Relaxed point defects in Cu2Al2TeS3 (C2)

Each is one defect in a periodic cell, named by the atoms that it adds and removes. Nearby atoms may have rearranged, and its site needn't be the most stable one. Unless it was free, the lattice is the bulk crystal's, which may come from another functional.

One interstitial Se atom (Al12Cu12S18SeTe6, charge -2), loosely relaxed in r2SCAN:
49
Lattice="3.6222 -8.2144 4.9291 3.6222 8.2144 4.9291 -4.8307 0 9.8501" pbc="T T T"
S 1.269 -3.967 3.655
S 0.82 1.388 3.879
Cu -0.683 -0.201 4.421
Te 3.339 -0.984 4.6
Te 3.591 -6.831 4.904
Te 3.67 4.125 5.072
Cu 1.71 -2.715 5.55
Cu 1.681 2.544 5.71
S 0.003 4.117 6.2
S -0.017 -1.339 6.262
Al 4.506 -0.273 6.817
Al 4.363 5.758 6.938
Al 3.996 -5.487 7.053
S 2.373 -3.974 7.374
S 2.599 1.26 7.39
S 2.454 6.892 7.432
Al 0.698 0.167 7.821
Al 0.632 5.614 7.807
Al 0.571 -5.258 7.943
S -1.084 1.426 8.469
S -1.149 -3.978 8.679
S 4.842 -1.297 8.889
Cu 3.211 2.697 9.059
Cu 3.19 -2.85 9.218
Cu -2.753 0.036 9.193
Te 1.21 -1.337 9.835
Te 0.99 -6.866 9.922
Te 1.275 4.197 9.858
Cu -0.346 2.381 10.364
Cu -0.825 -2.638 10.661
Cu 5.251 -0.004 10.684
S 3.692 1.621 11.093
S -2.438 -1.049 11.174
Al 2.041 0.21 11.705
Se -2.195 3.173 11.702
Al 1.826 -5.317 11.799
Al 1.865 5.643 11.933
S -0.011 -4.062 12.312
S 0.299 1.404 12.349
S 0.118 6.861 12.521
Al -2.005 0.83 12.655
Al -1.871 -5.302 12.805
Al -1.849 5.618 12.931
S 2.582 -1.245 13.3
Cu 0.531 -2.371 13.66
Cu 0.838 2.678 14.169
Cu 2.639 -0.349 15.643
S 0.981 -2.078 15.881
S 1.166 1.449 16.12

One interstitial Se atom (Al12Cu12S18SeTe6), relaxed in r2SCAN:
49
Lattice="3.6222 -8.2144 4.9291 3.6222 8.2144 4.9291 -4.8307 0 9.8501" pbc="T T T"
S 1.406 1.375 3.694
Cu -0.411 0.061 4.181
Te 3.528 4.218 4.863
Te 3.628 -6.69 5.02
Te 3.664 -1.393 5.005
Cu 1.341 -2.368 5.218
Cu 1.607 2.725 5.632
S -0.181 -1.04 6.217
S 1.655 -4.14 6.574
Al 4.226 5.737 6.793
Al 4.266 0.289 6.868
Al 4.637 -5.322 6.962
S 2.411 1.481 7.387
S 2.425 6.978 7.405
Al 0.236 -5.305 7.797
Al 0.561 0.281 7.898
Al 0.61 5.748 7.992
Se 3.123 -4.072 8.218
S 4.807 4.27 8.408
S 5.048 -1.01 8.545
S -1.186 1.565 8.573
Cu 3.224 2.721 9.14
Cu -2.873 0.074 9.174
Cu 3.522 -2.206 9.687
Te 1.175 -6.696 9.77
Te 1.137 -1.36 9.804
Te 1.302 4.212 9.908
Cu -0.645 2.675 10.528
Cu -0.842 -2.812 10.556
Cu 5.215 0.008 10.62
S -2.435 -1.232 11.084
S 3.431 1.382 11.081
S -2.227 4.267 11.066
S 3.649 -3.927 11.294
Al 1.833 -5.229 11.801
Al 1.754 0.093 11.812
Al 1.812 5.76 11.875
S -0.001 -4.003 12.318
S -0.004 1.409 12.324
S 0.008 7.038 12.316
Al -1.798 5.762 12.741
Al -1.835 -5.235 12.82
Al -1.751 0.07 12.833
S 2.43 -1.231 13.547
S 2.253 4.268 13.549
Cu 0.831 -2.8 14.079
Cu 0.655 2.696 14.098
Cu 2.858 0.06 15.464
S 1.184 1.568 16.041

One interstitial Se atom (Al12Cu12S18SeTe6, charge +2), loosely relaxed in r2SCAN:
49
Lattice="3.6222 -8.2144 4.9291 3.6222 8.2144 4.9291 -4.8307 0 9.8501" pbc="T T T"
Se -0.32 0.987 2.852
S 1.212 -3.973 3.637
S 1.592 2.032 3.598
Cu -1.002 -0.58 4.435
Te 3.547 -1.228 4.904
Cu 1.583 -2.71 5.55
Cu 1.713 2.889 5.751
S -0.072 -1.296 6.302
Al 4.303 -4.942 6.741
Al 4.241 0.225 6.903
Al 4.251 5.673 6.902
S 2.416 -3.858 7.343
S 2.202 6.616 7.293
S 2.41 1.478 7.389
Al 0.649 -5.209 7.825
Al 0.577 0.243 7.901
Al 0.346 5.525 7.898
S -1.136 -4.005 8.611
S 4.893 -1.163 8.618
S -1.172 1.522 8.594
Cu 3.212 -2.67 9.137
Cu -2.772 -0.044 9.164
Cu 3.209 2.699 9.162
Te 1.09 -6.812 9.882
Te 1.206 -1.278 9.86
Te 1.214 4.143 9.865
Cu -0.831 -2.677 10.533
Cu -0.815 2.784 10.534
Cu 5.493 0.027 10.612
S 3.489 -4.026 11.067
S 3.706 1.523 11.102
S -2.492 -1.166 11.163
Al 1.898 0.266 11.775
Al 1.801 -5.292 11.863
Al 1.804 5.619 11.887
S 0.068 1.519 12.247
S -0.029 -4 12.25
S 0.032 6.964 12.333
Al -1.896 -5.208 12.698
Al -1.751 0.31 12.767
Al -1.826 5.766 12.791
S 2.391 -1.198 13.472
Cu 0.694 -2.661 13.958
Cu 0.84 2.685 14.05
Te -1.053 -6.665 14.661
Te -1.112 4.208 14.724
Cu 2.757 -0.102 15.493
S 1.254 -3.76 15.925
S 1.169 1.491 16.016

One interstitial Se atom (Al12Cu12S18SeTe6, charge -1, atomic moments summing to 0.8 μB), loosely relaxed in r2SCAN:
49
Lattice="3.6222 -8.2144 4.9291 3.6222 8.2144 4.9291 -4.8307 0 9.8501" pbc="T T T"
S 1.199 -4.082 3.705
S 1.135 1.487 3.802
Cu -0.5 -0.051 4.261
Te 3.583 4.208 4.929
Te 3.288 -6.796 4.961
Cu 1.72 -2.858 5.612
Cu 1.563 2.789 5.629
S 0.045 -1.336 6.089
Al 4.295 0.243 6.818
Al 4.498 -5.405 6.855
Al 4.131 5.555 7.015
S 2.496 1.486 7.307
S 2.559 -4.066 7.353
S 2.346 6.895 7.428
Al 0.666 0.208 7.648
Al 0.639 -5.196 7.741
Al 0.489 5.681 7.862
S -0.942 1.587 7.995
S -1.074 -3.883 8.506
S 4.763 -1.132 8.577
Cu 3.036 -2.607 9.05
Cu 3.129 2.669 9.139
Cu -3.267 -0.259 9.5
Te 1.121 -6.749 9.688
Te 1.062 -1.164 9.84
Te 1.163 4.163 9.845
Cu -0.802 -2.854 10.586
Cu 5.04 -0.119 10.632
Se -2.117 1.51 10.655
S 3.598 -3.791 10.974
S 3.521 1.533 11.089
S -2.537 -1.533 11.293
Cu -0.574 3.165 11.355
Al 1.905 -5.179 11.533
Al 1.857 5.737 11.779
Al 1.818 0.266 11.86
S 0.064 -4.058 12.339
S 0.052 7.03 12.368
Al -1.926 0.325 12.711
S 0.187 1.497 12.729
Al -1.818 -5.254 12.794
Al -1.852 5.896 12.918
S 2.422 -1.224 13.504
Cu 0.756 -2.724 14.085
Cu 0.941 2.968 14.294
Te -1.238 -1.263 14.711
Cu 2.857 -0.026 15.48
S 1.247 1.526 16.068
S 1.178 -3.659 16.175

One interstitial Se atom (Al12Cu12S18SeTe6, charge +1, atomic moments summing to 0.8 μB), loosely relaxed in r2SCAN:
49
Lattice="3.6222 -8.2144 4.9291 3.6222 8.2144 4.9291 -4.8307 0 9.8501" pbc="T T T"
S 1.386 1.371 3.702
Cu -0.424 0.029 4.209
Te 3.536 4.215 4.863
Te 3.628 -6.691 5.006
Cu 1.359 -2.376 5.234
Cu 1.606 2.731 5.62
S -0.161 -1.058 6.227
S 0.035 4.292 6.37
S 1.671 -4.152 6.569
Al 4.227 5.745 6.785
Al 4.254 0.297 6.858
Al 4.645 -5.338 6.955
S 2.414 1.498 7.387
S 2.422 6.986 7.397
Al 0.208 -5.307 7.793
Al 0.573 0.293 7.907
Al 0.617 5.75 8.007
Se 3.075 -4.129 8.249
S 4.802 4.28 8.412
S 5.023 -1.039 8.538
S -1.185 1.565 8.578
Cu 3.225 2.727 9.148
Cu -2.863 0.081 9.174
Cu 3.507 -2.239 9.645
Te 1.186 -6.688 9.773
Te 1.136 -1.351 9.811
Te 1.3 4.208 9.923
Cu -0.652 2.68 10.53
Cu -0.843 -2.802 10.559
Cu 5.235 0.002 10.584
S -2.436 -1.223 11.08
S 3.446 1.381 11.073
S -2.241 4.269 11.065
Al 1.834 -5.216 11.825
Al 1.754 0.106 11.816
Al 1.803 5.756 11.883
S -0.002 -3.993 12.317
S -0.003 1.421 12.324
S 0.012 7.057 12.313
Al -1.78 5.757 12.737
Al -1.838 -5.222 12.811
Al -1.752 0.085 12.821
S 2.434 -1.224 13.545
S 2.253 4.271 13.56
Cu 0.836 -2.798 14.076
Cu 0.659 2.693 14.105
Te -1.158 -1.38 14.838
Cu 2.857 0.058 15.455
S 1.192 1.561 16.045
